Ta6AuSb (P-4m2)

Ta6AuSb was modelled from Ta3Rh (Pm-3n; itself a constructed crystal) by making a 2 + 2 superlattice of Rh and Sb (001) planes, then replacing Rh by Au.

r2SCAN: meta-GGA DFT (our DFT code), gave the structure
HSE06: hybrid DFT (our DFT code), relaxed for itself
SevenNet-l3i5: machine-learned potential, relaxed for itself
AM05: plane-wave DFT (VASP), at the r2SCAN geometry

Computing times, on virtual CPUs of a shared AMD EPYC server
Method | k-points | One run
r2SCAN (our DFT code) | 7×7×3 | 2.7 min on 1 CPU
r2SCAN (VASP) | 7×7×3 | not given
AM05 (VASP) | 7×7×3 | not given
TASK (VASP) | 7×7×3 | not given
LAK (VASP) | 7×7×3 | not given
HSE06 (our DFT code) | 7×7×3 | 2.1 min on 12 CPUs
SevenNet-l3i5 | n/a | under 1 s on 1 CPU
One run is the wall time to compute the 16-atom cell from scratch, at fixed geometry with those k-points, plus any analysis of its bands, orbitals and charges, which differs between methods.

HSE06 tends to make a metal's bands too wide and its moments too large, so a GGA is often nearer to measurement. The density of states is a broadened average over interpolated bands, and can be 20% or more from the value at the Fermi level itself.

Method | Formation energy (eV/atom) | Volume per atom (Å³) | Bulk modulus (GPa) | Density of states within 0.4 eV of E_F (states/eV per atom)
r2SCAN | −0.083 | 18.02 | n/a | 0.87
HSE06 | −0.120 | 18.01 | n/a | 0.71
SevenNet-l3i5 | −0.082 | 18.42 | 190 | n/a
AM05 | n/a | n/a | n/a | 0.94

It has no band gap in r2SCAN, and the states at the Fermi level are mainly Ta d. It has none in HSE06 either.

At 0 K, SevenNet-l3i5 finds no imaginary vibration in a supercell of 64 atoms.

The crystal is tetragonal, P-4m2 (No. 115), with a = 5.246 Å, c = 10.475 Å. Its sites are Sb 2g (0, 1/2, 0.1236); Au 2g (1/2, 0, 0.3773); Ta 4j (0.249, 0, 0.1253), 4j (0, 0.248, 0.3752), 2f (1/2, 1/2, 0.2567), 1b (1/2, 1/2, 0), 1c (1/2, 1/2, 1/2).